Relaxed structures: PbHfO3/BaSn0.5Ge0.5O3 on PbHf0.25Sn0.75O3(001)

Each layer is strained to the substrate's lattice, and an alloy is one ordered cell. In a superlattice, the layers' middles were held while the interfaces relaxed.

Bulk PbHfO3, strained in its (001) plane, started from a⁻a⁻c⁺ tilts (PbHfO3), relaxed in r2SCAN:
{"group": "Pnma", "cell": {"a": 5.773, "b": 8.269, "c": 5.773}, "sites": [["Hf", "4a", 0, 0, 0], ["O", "4c", 0.007, 0.25, 0.0612], ["O", "8d", 0.214, 0.0313, 0.7138], ["Pb", "4c", 0.0131, 0.75, 0.4975]]}

Bulk PbHfO3, strained in its (001) plane, started from a⁻a⁻c⁻ tilts (PbHfO3), relaxed in r2SCAN:
{"group": "C2/c", "cell": {"a": 10.088, "b": 5.773, "c": 5.773, "beta": 124.59}, "sites": [["Hf", "4c", 0.25, 0.25, 0], ["O", "4e", 0, 0.2964, 0.75], ["O", "8f", 0.2311, 0.0442, 0.6871], ["Pb", "4e", 0, 0.2597, 0.25]]}

A superlattice of the two layers (11 Ba, 5 Ge, 13 Hf, 72 O, 13 Pb and 6 Sn atoms), relaxed in r2SCAN:
120
Lattice="5.773 0 0 0 5.773 0 -0.0001 0 48.7025" pbc="T T T"
O 4.328 1.434 0.039
O 4.333 4.337 0.046
Ba 2.89 0.005 2.029
O 2.82 2.886 1.998
Ba 5.766 2.889 2.028
O 0.055 0.004 2.089
Ge 0.012 0.002 3.979
O 1.392 1.394 4.013
O 4.378 1.395 3.968
Sn 2.88 2.888 4.014
O 1.392 4.382 4.011
O 4.378 4.38 3.967
O 5.755 0 5.883
Ba 2.889 0.001 5.966
Ba 5.77 2.887 5.966
O 2.894 2.887 6.06
Sn 0 0 7.937
O 1.49 1.49 7.937
O 4.283 1.49 7.937
Ge 2.886 2.886 7.937
O 1.49 4.283 7.937
O 4.283 4.283 7.937
O 2.887 2.887 9.834
Ba 2.886 0 9.922
Ba 0 2.887 9.922
O 0 0 10.009
Ge 0 0 11.906
O 1.397 1.397 11.906
O 4.376 1.397 11.906
Sn 2.886 2.886 11.906
O 1.397 4.376 11.906
O 4.376 4.376 11.906
O 0 0 13.803
Ba 2.886 0 13.89
Ba 0 2.886 13.89
O 2.886 2.886 13.978
O 1.492 1.491 15.871
O 4.285 1.491 15.886
Ge 2.886 2.885 15.866
O 1.494 4.282 15.868
O 4.285 4.279 15.88
Sn 0.001 5.772 15.873
Ba 0.01 2.887 17.846
O 2.872 2.89 17.767
O 0.035 5.759 17.941
Ba 2.881 5.765 17.855
Ge 5.718 0.007 19.849
O 4.409 1.406 19.795
Sn 2.902 2.862 19.821
O 4.385 4.39 19.813
O 1.417 1.375 19.869
O 1.431 4.392 19.904
O 0.012 0.001 21.731
Pb 2.662 5.667 21.707
O 2.953 2.925 21.829
Ba 5.754 2.881 21.803
O 1.652 4.536 23.712
O 1.265 1.606 23.846
Hf 2.865 2.851 23.913
Hf 5.748 5.772 23.882
O 4.183 1.288 24.019
O 4.537 4.118 24.031
O 0.286 5.625 25.949
Pb 2.757 5.612 25.905
Pb 5.731 2.952 25.95
O 2.618 3.073 25.97
O 4.107 1.229 27.801
O 4.579 4.079 27.842
Hf 5.738 0.023 28.028
Hf 2.887 2.876 28.043
O 1.227 1.654 28.216
O 1.676 4.567 28.265
Pb 2.841 0.036 30.083
O 3.229 2.892 30.1
Pb 5.752 3.017 30.074
O 5.442 5.686 30.093
O 1.234 1.651 31.905
O 1.652 4.537 31.905
Hf 0 0 32.164
Hf 2.886 2.886 32.164
O 4.121 1.236 32.423
O 4.539 4.122 32.423
O 0.353 0.04 34.231
Pb 5.758 2.811 34.231
O 2.533 2.927 34.231
Pb 2.901 5.698 34.231
O 4.121 1.236 36.04
O 4.539 4.122 36.04
Hf 0 0 36.299
Hf 2.886 2.886 36.299
O 1.234 1.651 36.558
O 1.652 4.537 36.558
Pb 2.872 0.075 38.366
O 3.24 2.846 38.366
Pb 0.014 2.962 38.366
O 5.42 5.733 38.366
O 1.242 1.644 40.17
O 1.646 4.532 40.169
Hf 5.767 0.002 40.416
Hf 2.893 2.886 40.411
O 4.127 1.242 40.675
O 4.534 4.128 40.674
O 0.332 0.028 42.484
Pb 0 2.821 42.48
O 2.552 2.929 42.475
Pb 2.883 5.693 42.482
O 4.059 1.166 44.36
O 4.599 4.056 44.352
Hf 0.022 0.006 44.538
Hf 2.866 2.887 44.524
O 1.179 1.702 44.74
O 1.709 4.587 44.74
Pb 2.959 0.114 46.612
O 3.158 2.827 46.572
Pb 5.704 3.024 46.611
O 5.491 5.683 46.591
O 1.432 1.432 48.548
Hf 2.888 2.899 48.621
O 1.42 4.337 48.553
Sn 5.762 0.011 48.654
